Relaxed structures: Aea2 Si2CN4(100) on Pca21 HfO2(110)

2 cells of Si2CN4(100) on 2 of HfO2(110), with [001] along [001]; the film is strained by +4.2% and +3.9% in the plane and −2.7% along its normal. The learned potential PET-MAD placed the film on the substrate, for up to three pairs of terminations. DFT then relaxed up to 6 Å on each side of the interface, with the rest of the substrate held and the rest of the film rigid, and the same atoms of each slab alone.

The strained slab of Aea2 Si2CN4(100) alone (14 C, 56 N and 28 Si atoms), relaxed in r2SCAN+rVV10:
98
Lattice="5.0371 0 0 0 14.4806 0 0 0 30.72" pbc="T T F"
N 4.113 3.977 6.73
N 1.594 11.218 6.73
Si 2.691 4.501 7.302
N 2.227 6.105 7.345
Si 0.172 11.742 7.302
N 4.746 13.345 7.345
C 4.826 0.088 7.439
C 2.307 7.328 7.438
N 4.855 1.282 7.541
N 2.336 8.523 7.541
Si 4.924 3.015 7.821
Si 2.406 10.255 7.822
N 1.606 3.386 8.067
N 4.125 10.626 8.067
N 4.119 3.297 9.395
N 1.601 10.538 9.395
Si 2.417 2.862 9.56
Si 4.936 10.102 9.56
N 2.241 1.175 9.87
N 4.759 8.415 9.87
C 4.781 7.208 10.039
C 2.263 14.449 10.039
N 4.765 6.004 10.205
N 2.246 13.244 10.205
Si 4.935 4.31 10.555
Si 2.417 11.55 10.555
N 1.601 3.89 10.729
N 4.12 11.13 10.729
N 4.125 3.904 12.049
N 1.607 11.145 12.049
Si 2.415 4.31 12.216
Si 4.933 11.55 12.216
N 2.221 6.002 12.547
N 4.739 13.243 12.547
C 2.241 7.201 12.716
C 4.76 14.442 12.716
N 4.738 1.163 12.881
N 2.22 8.403 12.881
Si 4.932 2.858 13.204
Si 2.413 10.098 13.204
N 1.603 3.268 13.375
N 4.122 10.509 13.375
N 4.118 3.265 14.697
N 1.599 10.506 14.697
Si 2.412 2.857 14.869
Si 4.93 10.098 14.869
N 2.215 1.164 15.194
N 4.733 8.404 15.194
C 4.755 7.206 15.364
C 2.237 14.446 15.364
N 4.739 6.006 15.533
N 2.221 13.246 15.533
Si 4.932 4.31 15.85
Si 2.413 11.55 15.85
N 1.605 3.909 16.018
N 4.123 11.149 16.018
N 4.125 3.904 17.347
N 1.607 11.145 17.347
Si 2.415 4.31 17.514
Si 4.933 11.55 17.514
N 2.221 6.002 17.845
N 4.739 13.243 17.845
C 2.241 7.201 18.014
C 4.76 14.442 18.014
N 4.738 1.163 18.179
N 2.22 8.403 18.179
Si 4.932 2.858 18.502
Si 2.413 10.098 18.502
N 1.603 3.268 18.673
N 4.122 10.509 18.673
N 4.115 3.279 19.991
N 1.596 10.519 19.991
Si 2.413 2.862 20.164
Si 4.931 10.103 20.164
N 2.244 1.168 20.522
N 4.762 8.409 20.522
C 4.783 7.204 20.68
C 2.264 14.445 20.68
N 4.763 5.999 20.848
N 2.245 13.239 20.848
Si 4.929 4.311 21.156
Si 2.41 11.552 21.156
N 1.595 3.875 21.329
N 4.113 11.115 21.329
N 4.12 3.797 22.656
N 1.601 11.038 22.656
Si 2.402 4.156 22.903
Si 4.921 11.397 22.903
N 2.342 5.894 23.186
N 4.861 13.134 23.186
N 4.72 1.073 23.332
C 2.311 7.088 23.27
N 2.202 8.314 23.332
C 4.829 14.329 23.27
Si 0.173 2.675 23.394
Si 2.692 9.915 23.394
N 1.599 3.168 23.985
N 4.118 10.408 23.985

The interface (14 C, 40 Hf, 56 N, 80 O and 28 Si atoms), relaxed in r2SCAN+rVV10:
218
Lattice="5.0371 0 0 0 14.4806 0 0 0 50.4" pbc="T T F"
O 2.795 5.448 7.048
O 2.795 12.689 7.048
Hf 2.341 3.586 7.814
Hf 2.341 10.826 7.814
O 1.345 1.646 7.935
O 3.802 1.599 7.933
O 3.802 8.839 7.933
O 1.345 8.886 7.935
Hf 2.594 7.216 7.982
Hf 2.594 14.456 7.982
O 0.573 4.338 8.094
O 0.573 11.579 8.094
O 1.236 6.777 9.435
O 1.236 14.017 9.435
O 3.14 4.017 9.52
O 3.14 11.258 9.52
Hf 0.006 1.331 9.558
O 3.785 6.713 9.589
Hf 0.006 8.572 9.558
O 3.785 13.953 9.589
Hf 0.004 5.002 9.875
Hf 0.004 12.242 9.875
O 0.665 3.06 10.396
O 0.665 10.3 10.396
O 3.188 1.602 10.751
O 3.188 8.843 10.751
Hf 2.492 6.926 11.334
Hf 2.492 14.167 11.334
Hf 2.506 3.368 11.465
Hf 2.506 10.608 11.465
O 0.689 0.696 11.641
O 1.266 5.207 11.588
O 0.689 7.936 11.641
O 1.266 12.447 11.588
O 3.778 5.075 11.69
O 3.778 12.315 11.69
O 3.213 0.195 13.138
O 1.261 3.036 13.103
O 3.213 7.435 13.138
O 1.261 10.276 13.103
O 3.779 2.921 13.213
O 3.779 10.162 13.213
Hf 0.003 4.745 13.358
Hf 0.003 11.985 13.358
Hf 0.003 1.247 13.486
Hf 0.003 8.488 13.486
O 0.694 6.545 13.992
O 0.694 13.785 13.992
O 3.213 5.05 14.425
O 3.213 12.291 14.425
Hf 2.522 3.107 14.931
Hf 2.522 10.348 14.931
Hf 2.522 6.85 15.059
Hf 2.522 14.091 15.059
O 1.261 1.434 15.204
O 1.261 8.674 15.204
O 3.779 1.319 15.314
O 0.694 4.16 15.279
O 3.779 8.559 15.314
O 0.694 11.401 15.279
O 1.261 6.509 16.72
O 1.261 13.749 16.72
O 3.213 3.668 16.755
O 3.779 6.394 16.83
O 3.213 10.908 16.755
O 3.779 13.635 16.83
Hf 0.003 0.978 16.976
Hf 0.003 8.218 16.976
Hf 0.003 4.721 17.103
Hf 0.003 11.961 17.103
O 0.694 2.778 17.61
O 0.694 10.018 17.61
O 3.213 1.283 18.042
O 3.213 8.523 18.042
Hf 2.522 6.581 18.548
Hf 2.522 13.821 18.548
Hf 2.522 3.083 18.676
Hf 2.522 10.323 18.676
O 1.261 4.907 18.821
O 1.261 12.147 18.821
O 0.694 0.393 18.896
O 3.779 4.792 18.932
O 0.694 7.634 18.896
O 3.779 12.032 18.932
O 1.277 9.987 20.329
O 3.764 2.613 20.42
O 1.241 2.75 20.358
O 3.152 7.151 20.383
O 3.231 14.382 20.384
O 3.799 9.877 20.486
Hf 4.989 4.444 20.584
Hf 0.041 11.692 20.577
Hf 0.002 0.937 20.705
Hf 5.001 8.173 20.69
O 0.589 6.216 21.269
O 0.722 13.5 21.263
O 3.087 4.78 21.557
O 3.293 12.005 21.673
Hf 2.501 2.843 22.149
Hf 2.584 10.054 22.247
Hf 2.4 6.519 22.384
O 1.212 8.369 22.397
Hf 2.623 13.754 22.383
O 1.325 1.122 22.459
O 0.848 11.158 22.498
O 3.829 1.062 22.591
O 0.439 3.743 22.567
O 3.705 8.237 22.559
O 2.846 3.667 23.877
O 3.569 10.613 23.903
O 1.056 6.185 24.038
O 1.438 13.416 24.043
O 4.014 13.442 24.038
Hf 0.206 0.575 24.052
O 3.644 6.214 24.053
Hf 4.979 7.848 24.08
Hf 4.619 4.45 24.225
Hf 0.1 11.708 24.22
O 1.194 9.577 24.723
O 4.56 2.24 25.009
N 1.973 1.495 25.992
N 4.419 8.549 26.059
Si 3.479 2.241 26.244
Si 0.789 9.511 26.296
N 3.707 4.054 26.501
N 0.588 11.321 26.484
C 3.502 5.181 26.975
C 0.839 12.463 26.951
Si 1.084 0.947 27.309
Si 3.458 8.072 27.342
N 1.031 13.6 27.267
N 3.393 6.311 27.372
N 1.811 8.671 27.444
N 4.412 1.352 27.464
N 1.864 1.466 28.78
N 4.302 8.699 28.761
Si 0.97 8.299 28.949
Si 3.566 1.042 28.959
C 1.139 5.412 29.443
N 1.114 6.625 29.357
N 3.681 13.852 29.403
N 1.203 4.199 29.524
N 3.699 11.425 29.535
C 3.672 12.641 29.472
Si 1.023 2.514 29.901
Si 3.51 9.749 29.906
N 4.356 2.118 30.087
N 1.801 9.354 30.078
N 1.817 2.132 31.405
N 4.335 9.372 31.405
Si 3.527 2.537 31.573
Si 1.009 9.778 31.573
N 3.722 4.23 31.903
N 1.203 11.47 31.903
C 3.701 5.429 32.072
C 1.183 12.669 32.072
N 3.723 6.631 32.238
N 1.204 13.871 32.238
Si 1.011 1.085 32.561
Si 3.529 8.326 32.561
N 4.339 1.496 32.731
N 1.821 8.736 32.731
N 1.824 1.493 34.053
N 4.343 8.733 34.053
Si 3.53 1.085 34.225
Si 1.012 8.325 34.225
N 1.209 6.632 34.551
N 3.727 13.872 34.551
C 1.187 5.434 34.721
C 3.705 12.674 34.721
N 1.203 4.233 34.889
N 3.721 11.474 34.889
Si 1.01 2.538 35.206
Si 3.529 9.778 35.206
N 4.338 2.136 35.374
N 1.819 9.377 35.374
N 1.817 2.132 36.703
N 4.335 9.372 36.703
Si 3.527 2.537 36.871
Si 1.009 9.778 36.871
N 3.722 4.23 37.201
N 1.203 11.47 37.201
C 3.701 5.429 37.37
C 1.183 12.669 37.37
N 3.723 6.631 37.536
N 1.204 13.871 37.536
Si 1.011 1.085 37.858
Si 3.529 8.326 37.858
N 4.339 1.496 38.029
N 1.821 8.736 38.029
N 1.827 1.507 39.348
N 4.346 8.747 39.348
Si 3.53 1.09 39.52
Si 1.011 8.331 39.52
N 1.18 6.636 39.878
N 3.698 13.877 39.878
C 1.16 5.432 40.037
C 3.678 12.672 40.037
N 1.179 4.227 40.205
N 3.698 11.467 40.205
Si 1.014 2.539 40.513
Si 3.532 9.779 40.513
N 4.348 2.102 40.685
N 1.829 9.343 40.685
N 1.822 2.025 42.013
N 4.341 9.265 42.013
Si 3.54 2.384 42.26
Si 1.021 9.624 42.26
N 3.6 4.122 42.543
N 1.081 11.362 42.543
C 3.632 5.316 42.626
C 1.113 12.556 42.626
N 3.74 6.541 42.689
N 1.222 13.782 42.689
Si 0.732 0.902 42.751
Si 3.251 8.143 42.751
N 4.343 1.395 43.342
N 1.825 8.636 43.342
